Relaxed point defects in Zr3Sc2Pt3 (Cmcm)

Each is one defect in a periodic cell, named by the atoms that it adds and removes. Nearby atoms may have rearranged, and its site needn't be the most stable one. Unless it was free, the lattice is the bulk crystal's, which may come from another functional.

One interstitial H atom (HPt6Sc4Zr6), relaxed in r2SCAN with the lattice free:
17
Lattice="7.1308 -4.0853 -0.0192 -14.2616 16.3413 0.0768 -14.2616 16.3667 5.4928" pbc="T T T"
Zr -2.466 4.056 0.026
Zr -4.668 8.141 0.045
Pt -4.331 5.682 1.409
Pt -7.132 8.959 1.363
Sc -8.873 11.228 1.411
Pt -9.933 13.852 1.448
Sc -12.522 15.314 1.43
Zr -14.263 18.335 1.406
Zr -4.779 8.154 2.753
H -7.132 12.239 2.772
Zr -16.616 20.41 2.811
Sc -8.873 13.25 4.133
Pt -11.462 14.711 4.116
Sc -12.522 17.335 4.152
Pt -14.263 19.604 4.2
Pt -17.064 22.882 4.154
Zr -21.394 26.569 4.234
